Relaxed structures: Pm-3m Ni3Si(100) on Fm-3m MgS(100)

9 cells of Ni3Si(100) on 8 of MgS(100), with [001] along [001]; the film is strained by −0.1% and −0.1% in the plane and +0.2% along its normal. The learned potential PET-MAD placed the film on the substrate, for up to three pairs of terminations. DFT then relaxed up to 6 Å on each side of the interface, with the rest of the substrate held and the rest of the film rigid, and the same atoms of each slab alone.

The interface (56 Mg, 108 Ni, 56 S and 36 Si atoms), relaxed in r2SCAN+rVV10:
256
Lattice="7.3259 7.3259 0 -7.3259 7.3259 0 0 0 43.2" pbc="T T F"
S -1.833 5.491 6.665
S 1.83 5.491 6.665
S -5.496 9.154 6.665
S -1.833 9.154 6.665
S 1.83 9.153 6.665
S 5.493 9.153 6.665
S -1.833 12.817 6.665
S 1.83 12.817 6.665
Mg -0.003 3.662 6.849
Mg 3.66 3.662 6.849
Mg -3.666 7.325 6.849
Mg -0.003 7.325 6.849
Mg 3.66 7.325 6.849
Mg 7.323 7.325 6.849
Mg -0.003 10.988 6.849
Mg 3.66 10.988 6.849
Mg -1.832 1.831 9.277
Mg 1.831 1.831 9.277
Mg -5.495 5.494 9.277
Mg -1.832 5.494 9.277
Mg 1.831 5.494 9.277
Mg 5.494 5.494 9.277
Mg -1.832 9.156 9.277
Mg 1.831 9.156 9.277
S -0.001 3.66 9.357
S -3.664 7.323 9.357
S -0.001 7.323 9.357
S 3.662 7.323 9.357
S -3.664 10.986 9.357
S -0.001 10.986 9.357
S 3.662 10.986 9.357
S -0.001 14.649 9.357
Mg 0 0 11.921
S -1.832 1.832 11.921
S 1.831 1.831 11.921
Mg -3.663 3.663 11.921
Mg 0 3.663 11.921
Mg 3.663 3.663 11.921
S -5.494 5.494 11.921
S -1.831 5.494 11.921
S 1.831 5.494 11.921
S 5.494 5.494 11.921
Mg -3.663 7.326 11.921
Mg 0 7.326 11.921
Mg 3.663 7.326 11.921
S -1.832 9.157 11.921
S 1.831 9.157 11.921
Mg 0 10.989 11.921
S 0 0 14.511
Mg -1.831 1.832 14.511
Mg 1.831 1.831 14.511
S -3.663 3.663 14.511
S 0 3.663 14.511
S 3.663 3.663 14.511
Mg -5.494 5.494 14.511
Mg -1.831 5.494 14.511
Mg 1.831 5.494 14.511
Mg 5.494 5.494 14.511
S -3.663 7.326 14.511
S 0 7.326 14.511
S 3.663 7.326 14.511
Mg -1.832 9.157 14.511
Mg 1.831 9.157 14.511
S 0 10.989 14.511
Mg 0 0 17.101
S -1.832 1.832 17.101
S 1.831 1.831 17.101
Mg -3.663 3.663 17.101
Mg 0 3.663 17.101
Mg 3.663 3.663 17.101
S -5.494 5.494 17.101
S -1.831 5.494 17.101
S 1.831 5.494 17.101
S 5.494 5.494 17.101
Mg -3.663 7.326 17.101
Mg 0 7.326 17.101
Mg 3.663 7.326 17.101
S -1.832 9.157 17.101
S 1.831 9.157 17.101
Mg 0 10.989 17.101
Mg 1.832 1.831 19.631
Mg -1.831 5.494 19.587
Mg 1.832 9.157 19.631
S -3.622 3.703 19.723
S -0.039 3.703 19.723
S -3.622 7.285 19.723
S -0.039 7.285 19.723
S 3.678 7.312 19.686
S 7.313 7.312 19.686
S -3.648 11.003 19.686
S -0.014 11.003 19.686
Mg 1.836 5.494 19.752
Mg 5.495 5.494 19.764
Mg -1.831 9.16 19.752
Mg 5.495 9.154 19.752
Mg 1.829 12.82 19.752
S -5.492 9.157 22.069
S 1.833 9.157 22.068
Mg 0.102 3.562 22.306
Mg -7.285 7.364 22.271
Mg -3.761 7.426 22.307
Mg 0.103 7.425 22.306
Mg 3.625 7.365 22.27
Mg -3.7 10.949 22.271
Mg 0.04 10.95 22.272
Mg 3.565 10.888 22.306
S 1.853 5.493 22.38
S 5.496 9.137 22.38
S -1.829 9.176 22.381
S 1.814 12.819 22.38
S 5.495 5.495 22.577
S -1.828 5.492 23.122
Ni -5.491 9.155 24.337
Ni 1.835 9.155 24.337
Ni -0.602 1.86 24.4
Ni 1.804 4.266 24.401
Ni -5.46 6.718 24.4
Ni 1.804 6.718 24.399
Ni -3.054 9.124 24.4
Ni -0.602 9.124 24.401
Ni 4.272 9.186 24.399
Ni 1.866 11.592 24.401
Ni -3.041 4.278 24.59
Ni -0.615 4.279 24.59
Ni -3.041 6.705 24.589
Ni -0.614 6.705 24.59
Ni 4.3 6.689 24.616
Ni -3.026 11.618 24.619
Ni -0.629 11.619 24.621
Ni -0.629 14.016 24.619
Si -6.687 7.959 26.068
Si 3.031 7.958 26.067
Si -4.295 10.351 26.068
Si 0.64 10.35 26.069
Si -1.828 3.02 26.173
Ni 0.632 3.031 26.157
Si -4.299 5.492 26.173
Si 0.644 5.492 26.173
Ni 2.991 5.492 26.195
Ni -4.288 7.952 26.157
Si -1.828 7.963 26.173
Ni 0.633 7.952 26.157
Ni 5.497 7.999 26.195
Ni -1.828 10.309 26.196
Ni 3.038 10.357 26.157
Ni 0.681 12.818 26.196
Ni -1.828 5.492 26.289
Si -1.828 12.818 26.297
Ni -0.593 1.831 27.907
Ni -3.06 4.259 27.91
Ni -0.596 4.259 27.91
Ni 1.833 4.257 27.907
Ni -5.488 6.727 27.908
Ni -3.06 6.724 27.91
Ni -0.595 6.724 27.91
Ni 1.833 6.727 27.907
Ni 4.266 6.724 27.891
Ni -5.491 9.155 27.892
Ni -3.063 9.152 27.908
Ni -0.593 9.152 27.908
Ni 1.835 9.154 27.892
Ni 4.263 9.157 27.907
Ni -3.06 11.586 27.89
Ni -0.596 11.586 27.89
Ni 1.837 11.582 27.907
Ni -0.596 14.05 27.891
Si -1.828 3.05 29.631
Ni 0.614 3.05 29.631
Si -4.27 5.492 29.631
Ni -1.828 5.492 29.631
Si 0.614 5.492 29.631
Ni 3.056 5.492 29.631
Si -6.712 7.934 29.631
Ni -4.27 7.934 29.631
Si -1.828 7.934 29.631
Ni 0.614 7.934 29.631
Si 3.056 7.934 29.631
Ni 5.498 7.934 29.631
Si -4.27 10.376 29.631
Ni -1.828 10.376 29.631
Si 0.614 10.376 29.631
Ni 3.056 10.376 29.631
Si -1.828 12.818 29.631
Ni 0.614 12.818 29.631
Ni -0.607 1.829 31.363
Ni -3.049 4.271 31.363
Ni -0.607 4.271 31.363
Ni 1.835 4.271 31.363
Ni -5.491 6.713 31.363
Ni -3.049 6.713 31.363
Ni -0.607 6.713 31.363
Ni 1.835 6.713 31.363
Ni 4.277 6.713 31.363
Ni -5.491 9.155 31.363
Ni -3.049 9.155 31.363
Ni -0.607 9.155 31.363
Ni 1.835 9.155 31.363
Ni 4.277 9.155 31.363
Ni -3.049 11.597 31.363
Ni -0.607 11.597 31.363
Ni 1.835 11.597 31.363
Ni -0.607 14.039 31.363
Si -1.824 3.051 33.072
Ni 0.614 3.051 33.086
Si -4.266 5.493 33.072
Ni -1.827 5.493 33.086
Si 0.618 5.493 33.072
Ni 3.056 5.492 33.086
Si -6.708 7.935 33.072
Ni -4.269 7.935 33.086
Si -1.824 7.935 33.072
Ni 0.614 7.934 33.086
Si 3.06 7.935 33.072
Ni 5.498 7.934 33.086
Si -4.266 10.377 33.072
Ni -1.827 10.377 33.086
Si 0.618 10.377 33.072
Ni 3.056 10.377 33.086
Si -1.824 12.819 33.072
Ni 0.614 12.818 33.086
Ni -0.604 1.831 34.817
Ni -3.046 4.273 34.817
Ni -0.605 4.274 34.818
Ni 1.838 4.273 34.817
Ni -5.488 6.715 34.817
Ni -3.047 6.716 34.818
Ni -0.604 6.715 34.817
Ni 1.837 6.716 34.818
Ni 4.28 6.715 34.817
Ni -5.489 9.158 34.818
Ni -3.046 9.157 34.817
Ni -0.605 9.158 34.818
Ni 1.838 9.157 34.817
Ni 4.279 9.158 34.818
Ni -3.047 11.6 34.818
Ni -0.604 11.599 34.817
Ni 1.837 11.6 34.818
Ni -0.605 14.042 34.818
Si -1.822 3.053 36.434
Si -4.264 5.495 36.434
Si 0.62 5.495 36.434
Si -6.706 7.937 36.434
Si -1.822 7.937 36.434
Si 3.061 7.937 36.434
Si -4.264 10.379 36.434
Si 0.62 10.379 36.434
Si -1.822 12.821 36.434
Ni 0.618 3.052 36.569
Ni -1.824 5.494 36.569
Ni 3.06 5.494 36.569
Ni -4.266 7.936 36.569
Ni 0.618 7.936 36.569
Ni 5.502 7.936 36.569
Ni -1.824 10.378 36.569
Ni 3.06 10.378 36.569
Ni 0.618 12.82 36.569

The strained slab of Pm-3m Ni3Si(100) alone (108 Ni and 36 Si atoms), relaxed in r2SCAN+rVV10:
144
Lattice="7.3259 7.3259 0 -7.3259 7.3259 0 0 0 25.6" pbc="T T F"
Ni -0.608 1.827 6.773
Ni -3.049 4.265 6.774
Ni -0.606 4.269 6.773
Ni 1.835 4.266 6.773
Ni -5.49 6.709 6.772
Ni -3.048 6.708 6.773
Ni -0.606 6.71 6.773
Ni 1.836 6.709 6.773
Ni 4.278 6.707 6.774
Ni -3.05 9.149 6.773
Ni 4.276 9.15 6.772
Ni -5.492 9.151 6.773
Ni -0.607 9.153 6.773
Ni 1.834 9.151 6.772
Ni -3.049 11.592 6.774
Ni -0.607 11.594 6.775
Ni 1.835 11.593 6.773
Ni -0.606 14.037 6.774
Si -1.828 3.047 8.385
Ni 0.614 3.046 8.435
Si -4.269 5.488 8.385
Ni -1.828 5.488 8.435
Si 0.615 5.489 8.385
Ni 3.055 5.487 8.435
Si -6.712 7.93 8.386
Ni -4.271 7.93 8.435
Si -1.828 7.93 8.385
Ni 0.614 7.931 8.435
Si 3.056 7.929 8.386
Ni 5.497 7.931 8.435
Si -4.27 10.372 8.386
Ni -1.829 10.37 8.435
Si 0.614 10.373 8.386
Ni 3.054 10.37 8.435
Si -1.827 12.814 8.385
Ni 0.616 12.815 8.435
Ni -0.607 1.825 10.143
Ni -3.049 4.267 10.142
Ni -0.607 4.267 10.143
Ni 1.835 4.267 10.143
Ni -5.491 6.709 10.144
Ni -3.049 6.709 10.142
Ni -0.607 6.709 10.142
Ni 1.834 6.709 10.143
Ni 4.277 6.709 10.142
Ni -5.491 9.151 10.143
Ni -3.05 9.151 10.143
Ni -0.608 9.151 10.143
Ni 1.834 9.15 10.144
Ni 4.277 9.151 10.143
Ni -3.049 11.593 10.142
Ni -0.607 11.593 10.142
Ni 1.835 11.593 10.143
Ni -0.608 14.034 10.142
Si -1.828 3.046 11.87
Ni 0.614 3.046 11.87
Si -4.27 5.488 11.87
Ni -1.828 5.488 11.87
Si 0.614 5.487 11.87
Ni 3.056 5.487 11.87
Si -6.712 7.929 11.87
Ni -4.27 7.929 11.87
Si -1.828 7.929 11.87
Ni 0.614 7.929 11.87
Si 3.056 7.929 11.87
Ni 5.498 7.929 11.87
Si -4.27 10.371 11.87
Ni -1.828 10.371 11.87
Si 0.614 10.371 11.87
Ni 3.056 10.371 11.87
Si -1.828 12.813 11.87
Ni 0.614 12.813 11.87
Ni -0.607 1.825 13.602
Ni -3.049 4.267 13.602
Ni -0.607 4.266 13.602
Ni 1.835 4.267 13.602
Ni -5.491 6.708 13.602
Ni -3.049 6.708 13.602
Ni -0.607 6.708 13.602
Ni 1.835 6.708 13.602
Ni 4.277 6.708 13.602
Ni -5.491 9.15 13.602
Ni -3.049 9.15 13.602
Ni -0.607 9.15 13.602
Ni 1.835 9.15 13.602
Ni 4.277 9.15 13.602
Ni -3.049 11.592 13.602
Ni -0.607 11.592 13.602
Ni 1.835 11.592 13.602
Ni -0.607 14.034 13.602
Si -1.824 3.046 15.31
Ni 0.614 3.046 15.324
Si -4.266 5.488 15.31
Ni -1.828 5.488 15.324
Si 0.618 5.488 15.31
Ni 3.056 5.488 15.324
Si -6.708 7.93 15.31
Ni -4.27 7.93 15.324
Si -1.824 7.93 15.31
Ni 0.614 7.93 15.324
Si 3.06 7.93 15.31
Ni 5.498 7.93 15.324
Si -4.266 10.372 15.31
Ni -1.828 10.372 15.324
Si 0.618 10.372 15.31
Ni 3.056 10.372 15.324
Si -1.824 12.814 15.31
Ni 0.614 12.814 15.324
Ni -0.605 1.827 17.056
Ni -3.047 4.269 17.056
Ni -0.605 4.27 17.056
Ni 1.837 4.269 17.056
Ni -5.489 6.711 17.056
Ni -3.047 6.712 17.056
Ni -0.605 6.711 17.056
Ni 1.837 6.712 17.056
Ni 4.279 6.711 17.056
Ni -5.489 9.154 17.056
Ni -3.047 9.153 17.056
Ni -0.605 9.154 17.056
Ni 1.837 9.153 17.056
Ni 4.279 9.154 17.056
Ni -3.047 11.596 17.056
Ni -0.605 11.595 17.056
Ni 1.837 11.596 17.056
Ni -0.605 14.038 17.056
Si -1.823 3.049 18.673
Si -4.265 5.491 18.673
Si 0.619 5.491 18.673
Si -6.707 7.933 18.673
Si -1.823 7.933 18.673
Si 3.061 7.933 18.673
Si -4.265 10.375 18.673
Si 0.619 10.375 18.673
Si -1.823 12.817 18.673
Ni 0.618 3.048 18.808
Ni -1.824 5.49 18.808
Ni 3.059 5.49 18.808
Ni -4.266 7.932 18.808
Ni 0.617 7.932 18.808
Ni 5.501 7.932 18.808
Ni -1.824 10.374 18.808
Ni 3.059 10.374 18.808
Ni 0.618 12.816 18.808

The interface (56 Mg, 108 Ni, 56 S and 36 Si atoms), relaxed in r2SCAN+rVV10:
256
Lattice="7.3259 7.3259 0 -7.3259 7.3259 0 0 0 43.2" pbc="T T F"
S -1.833 5.491 6.533
S 1.83 5.491 6.533
S -5.496 9.154 6.533
S -1.833 9.154 6.533
S 1.83 9.153 6.533
S 5.493 9.153 6.533
S -1.833 12.817 6.533
S 1.83 12.817 6.533
Mg -0.003 3.662 6.717
Mg 3.66 3.662 6.717
Mg -3.666 7.325 6.717
Mg -0.003 7.325 6.717
Mg 3.66 7.325 6.717
Mg 7.323 7.325 6.717
Mg -0.003 10.988 6.717
Mg 3.66 10.988 6.717
Mg -1.832 1.831 9.145
Mg 1.831 1.831 9.145
Mg -5.495 5.494 9.145
Mg -1.832 5.494 9.145
Mg 1.831 5.494 9.145
Mg 5.494 5.494 9.145
Mg -1.832 9.156 9.145
Mg 1.831 9.156 9.145
S -0.001 3.66 9.225
S -3.664 7.323 9.225
S -0.001 7.323 9.225
S 3.662 7.323 9.225
S -3.664 10.986 9.225
S -0.001 10.986 9.225
S 3.662 10.986 9.225
S -0.001 14.649 9.225
Mg 0 0 11.788
S -1.832 1.832 11.788
S 1.831 1.831 11.788
Mg -3.663 3.663 11.788
Mg 0 3.663 11.788
Mg 3.663 3.663 11.788
S -5.494 5.494 11.788
S -1.831 5.494 11.788
S 1.831 5.494 11.788
S 5.494 5.494 11.788
Mg -3.663 7.326 11.788
Mg 0 7.326 11.788
Mg 3.663 7.326 11.788
S -1.832 9.157 11.788
S 1.831 9.157 11.788
Mg 0 10.989 11.788
S 0 0 14.379
Mg -1.831 1.832 14.379
Mg 1.831 1.831 14.379
S -3.663 3.663 14.379
S 0 3.663 14.379
S 3.663 3.663 14.379
Mg -5.494 5.494 14.379
Mg -1.831 5.494 14.379
Mg 1.831 5.494 14.379
Mg 5.494 5.494 14.379
S -3.663 7.326 14.379
S 0 7.326 14.379
S 3.663 7.326 14.379
Mg -1.832 9.157 14.379
Mg 1.831 9.157 14.379
S 0 10.989 14.379
Mg 0 0 16.969
S -1.832 1.832 16.969
S 1.831 1.831 16.969
Mg -3.663 3.663 16.969
Mg 0 3.663 16.969
Mg 3.663 3.663 16.969
S -5.494 5.494 16.969
S -1.831 5.494 16.969
S 1.831 5.494 16.969
S 5.494 5.494 16.969
Mg -3.663 7.326 16.969
Mg 0 7.326 16.969
Mg 3.663 7.326 16.969
S -1.832 9.157 16.969
S 1.831 9.157 16.969
Mg 0 10.989 16.969
Mg 1.817 1.828 19.535
S -0.022 3.654 19.515
Mg 1.816 5.483 19.526
S -3.68 7.304 19.532
S 3.649 7.327 19.526
S -0.018 7.353 19.547
S -3.645 10.979 19.54
Mg -1.833 5.488 19.561
Mg 5.461 5.497 19.578
Mg -1.867 9.133 19.581
Mg 1.823 9.143 19.577
Mg 5.488 9.147 19.56
S 3.627 10.983 19.588
Mg 1.82 12.813 19.574
S -0.016 14.61 19.558
S -0.024 10.977 19.706
S 1.792 5.46 22.04
S 1.796 1.843 22.064
Mg -0.02 3.643 22.116
Mg 3.616 3.649 22.108
S -1.808 5.486 22.142
Mg -3.721 7.292 22.104
Mg -0.011 7.31 22.108
Mg 3.616 7.314 22.099
S 5.497 9.136 22.128
Mg -0.016 14.634 22.122
Mg 3.646 10.973 22.165
S -5.482 5.531 22.263
S 5.361 5.546 22.28
S -1.968 9.051 22.284
S 1.847 9.066 22.27
Mg -0.058 10.965 22.352
Ni -5.12 6.048 24.543
Ni 2.204 8.425 24.542
Ni 4.611 6.038 24.55
Ni -2.717 8.434 24.561
Ni -0.281 1.046 24.724
Ni 2.216 3.557 24.702
Ni -0.302 6.073 24.688
Ni -2.818 3.565 24.779
Si -2.748 6.01 24.919
Si 2.167 6.015 24.864
Si -5.159 8.432 24.888
Si 4.581 8.436 24.93
Ni -0.245 10.9 24.901
Si 2.12 10.893 24.95
Si -0.269 13.285 24.949
Si -0.268 3.564 24.973
Si -0.271 8.492 24.952
Si -2.681 10.893 24.953
Ni -3.946 7.236 26.449
Ni 3.373 7.212 26.444
Ni -1.51 2.331 26.476
Ni 0.953 2.329 26.479
Ni -3.962 4.802 26.506
Ni -1.51 4.795 26.478
Ni 0.953 4.8 26.467
Ni 3.387 4.798 26.457
Ni -6.374 7.217 26.476
Ni -1.515 7.235 26.476
Ni 0.951 7.228 26.454
Ni 5.81 7.212 26.486
Ni 3.363 9.649 26.507
Ni -3.936 9.655 26.466
Ni -1.518 9.651 26.53
Ni -1.521 12.129 26.537
Ni 0.963 9.643 26.552
Ni 0.964 12.134 26.561
Ni -0.282 1.123 28.208
Ni -2.717 3.561 28.21
Ni 2.161 3.566 28.199
Ni -5.15 6.036 28.228
Ni -0.278 6.004 28.204
Ni 4.576 6.015 28.218
Ni -2.742 8.434 28.218
Ni 2.169 8.409 28.223
Ni -0.289 10.885 28.223
Si -0.281 3.563 28.252
Si -2.727 6.008 28.272
Si 2.158 6.004 28.276
Si -5.166 8.445 28.276
Si -0.284 8.431 28.275
Si 4.596 8.439 28.27
Si -2.739 10.888 28.273
Si 2.169 10.887 28.287
Si -0.284 13.342 28.28
Ni -1.505 2.341 29.961
Ni 0.937 2.341 29.961
Ni -3.947 4.783 29.961
Ni -1.505 4.783 29.961
Ni 0.937 4.783 29.961
Ni 3.379 4.783 29.961
Ni -6.389 7.225 29.961
Ni -3.947 7.225 29.961
Ni -1.505 7.225 29.961
Ni 0.937 7.225 29.961
Ni 3.379 7.225 29.961
Ni 5.821 7.225 29.961
Ni -3.947 9.667 29.961
Ni -1.505 9.667 29.961
Ni 0.937 9.667 29.961
Ni 3.379 9.667 29.961
Ni -1.505 12.109 29.961
Ni 0.937 12.109 29.961
Ni -0.284 1.12 31.693
Ni -2.726 3.562 31.693
Si -0.284 3.562 31.693
Ni 2.158 3.562 31.693
Ni -5.168 6.004 31.693
Si -2.726 6.004 31.693
Ni -0.284 6.004 31.693
Si 2.158 6.004 31.693
Ni 4.6 6.004 31.693
Si -5.168 8.446 31.693
Ni -2.726 8.446 31.693
Si -0.284 8.446 31.693
Ni 2.158 8.446 31.693
Si 4.6 8.446 31.693
Si -2.726 10.888 31.693
Ni -0.284 10.888 31.693
Si 2.158 10.888 31.693
Si -0.284 13.33 31.693
Ni -1.506 2.341 33.411
Ni 0.936 2.341 33.41
Ni -3.948 4.783 33.411
Ni -1.506 4.783 33.41
Ni 0.936 4.783 33.411
Ni 3.378 4.783 33.41
Ni -6.39 7.225 33.411
Ni -3.948 7.225 33.41
Ni -1.506 7.225 33.411
Ni 0.936 7.225 33.41
Ni 3.378 7.225 33.411
Ni 5.82 7.225 33.41
Ni -3.948 9.667 33.411
Ni -1.506 9.667 33.41
Ni 0.936 9.667 33.411
Ni 3.378 9.667 33.41
Ni -1.506 12.109 33.411
Ni 0.936 12.109 33.41
Ni -0.284 1.121 35.123
Ni -2.727 3.563 35.123
Ni 2.157 3.563 35.123
Ni -5.168 6.005 35.123
Ni -0.285 6.005 35.123
Ni 4.599 6.005 35.123
Ni -2.727 8.447 35.123
Ni 2.157 8.447 35.123
Ni -0.284 10.889 35.123
Si -0.282 3.564 35.166
Si -2.724 6.006 35.166
Si 2.16 6.006 35.166
Si -5.166 8.448 35.166
Si -0.282 8.448 35.166
Si 4.602 8.448 35.166
Si -2.724 10.89 35.166
Si 2.16 10.89 35.166
Si -0.282 13.332 35.166
Ni -1.505 2.343 36.769
Ni 0.938 2.342 36.768
Ni -3.947 4.785 36.769
Ni -1.504 4.784 36.768
Ni 0.937 4.785 36.769
Ni 3.38 4.784 36.768
Ni -6.389 7.227 36.769
Ni -3.946 7.226 36.768
Ni -1.505 7.227 36.769
Ni 0.938 7.226 36.768
Ni 3.379 7.227 36.769
Ni 5.822 7.226 36.768
Ni -3.947 9.669 36.769
Ni -1.504 9.668 36.768
Ni 0.937 9.669 36.769
Ni 3.38 9.668 36.768
Ni -1.505 12.111 36.769
Ni 0.938 12.11 36.768

The strained slab of Pm-3m Ni3Si(100) alone (108 Ni and 36 Si atoms), relaxed in r2SCAN+rVV10:
144
Lattice="7.3259 7.3259 0 -7.3259 7.3259 0 0 0 25.6" pbc="T T F"
Ni -0.338 1.079 6.741
Ni -2.78 3.521 6.741
Ni 2.104 3.521 6.741
Ni -5.222 5.963 6.741
Ni -0.338 5.963 6.741
Ni 4.545 5.963 6.741
Ni -2.78 8.405 6.741
Ni 2.104 8.405 6.741
Ni -0.338 10.847 6.741
Si -0.338 3.521 6.935
Si -2.78 5.963 6.935
Si 2.104 5.963 6.935
Si -5.222 8.405 6.935
Si -0.338 8.405 6.935
Si 4.546 8.405 6.935
Si -2.78 10.847 6.935
Si 2.104 10.847 6.935
Si -0.338 13.289 6.935
Ni -1.559 2.3 8.522
Ni 0.883 2.3 8.522
Ni -4.001 4.742 8.522
Ni -1.559 4.742 8.522
Ni 0.883 4.742 8.522
Ni 3.325 4.742 8.522
Ni -6.443 7.184 8.522
Ni -4.001 7.184 8.522
Ni -1.559 7.184 8.522
Ni 0.883 7.184 8.522
Ni 3.325 7.184 8.522
Ni 5.767 7.184 8.522
Ni -4.001 9.626 8.522
Ni -1.559 9.626 8.522
Ni 0.883 9.626 8.522
Ni 3.325 9.626 8.522
Ni -1.559 12.068 8.522
Ni 0.883 12.068 8.522
Ni -0.338 1.079 10.249
Ni -2.78 3.521 10.249
Ni 2.104 3.521 10.249
Ni -5.222 5.963 10.249
Ni -0.338 5.963 10.249
Ni 4.545 5.963 10.249
Ni -2.78 8.405 10.249
Ni 2.104 8.405 10.249
Ni -0.338 10.847 10.249
Si -0.338 3.521 10.312
Si -2.78 5.963 10.312
Si 2.104 5.963 10.312
Si -5.222 8.405 10.312
Si -0.338 8.405 10.312
Si 4.546 8.405 10.312
Si -2.78 10.847 10.312
Si 2.104 10.847 10.312
Si -0.338 13.289 10.312
Ni -1.559 2.3 11.999
Ni 0.883 2.3 11.999
Ni -4.001 4.742 11.999
Ni -1.559 4.742 11.999
Ni 0.882 4.742 11.999
Ni 3.325 4.742 11.999
Ni -6.443 7.184 11.999
Ni -4.001 7.184 11.999
Ni -1.559 7.184 11.999
Ni 0.882 7.184 11.999
Ni 3.324 7.184 11.999
Ni 5.766 7.184 11.999
Ni -4.001 9.626 11.999
Ni -1.559 9.626 11.999
Ni 0.882 9.626 11.999
Ni 3.325 9.626 11.999
Ni -1.559 12.068 11.999
Ni 0.882 12.068 11.999
Ni -0.339 1.079 13.731
Ni -2.78 3.521 13.731
Si -0.338 3.521 13.731
Ni 2.103 3.521 13.731
Ni -5.222 5.963 13.731
Si -2.78 5.963 13.731
Ni -0.339 5.963 13.731
Si 2.103 5.963 13.731
Ni 4.545 5.963 13.731
Si -5.222 8.405 13.731
Ni -2.78 8.405 13.731
Si -0.339 8.405 13.731
Ni 2.103 8.405 13.731
Si 4.545 8.405 13.731
Si -2.78 10.847 13.731
Ni -0.339 10.847 13.731
Si 2.103 10.847 13.731
Si -0.339 13.289 13.731
Ni -1.561 2.3 15.449
Ni 0.882 2.3 15.448
Ni -4.003 4.742 15.449
Ni -1.56 4.742 15.448
Ni 0.881 4.742 15.449
Ni 3.324 4.742 15.448
Ni -6.445 7.184 15.449
Ni -4.002 7.184 15.448
Ni -1.561 7.184 15.449
Ni 0.882 7.184 15.448
Ni 3.323 7.184 15.449
Ni 5.765 7.184 15.448
Ni -4.003 9.626 15.449
Ni -1.561 9.626 15.448
Ni 0.881 9.626 15.449
Ni 3.324 9.626 15.448
Ni -1.561 12.068 15.449
Ni 0.882 12.068 15.448
Ni -0.339 1.08 17.161
Ni -2.781 3.522 17.161
Si -0.337 3.523 17.204
Ni 2.103 3.522 17.161
Ni -5.223 5.964 17.161
Si -2.779 5.965 17.204
Ni -0.339 5.964 17.161
Si 2.105 5.965 17.204
Ni 4.545 5.964 17.161
Si -5.221 8.407 17.204
Ni -2.781 8.406 17.161
Si -0.337 8.407 17.204
Ni 2.103 8.406 17.161
Si 4.547 8.407 17.204
Si -2.779 10.849 17.204
Ni -0.339 10.848 17.161
Si 2.105 10.849 17.204
Si -0.337 13.291 17.204
Ni -1.56 2.302 18.807
Ni 0.883 2.301 18.806
Ni -4.002 4.744 18.807
Ni -1.558 4.743 18.806
Ni 0.882 4.744 18.807
Ni 3.325 4.743 18.806
Ni -6.444 7.186 18.807
Ni -4 7.185 18.806
Ni -1.56 7.186 18.807
Ni 0.883 7.185 18.806
Ni 3.324 7.186 18.807
Ni 5.768 7.185 18.806
Ni -4.002 9.628 18.807
Ni -1.558 9.627 18.806
Ni 0.882 9.628 18.807
Ni 3.325 9.627 18.806
Ni -1.56 12.07 18.807
Ni 0.884 12.069 18.806
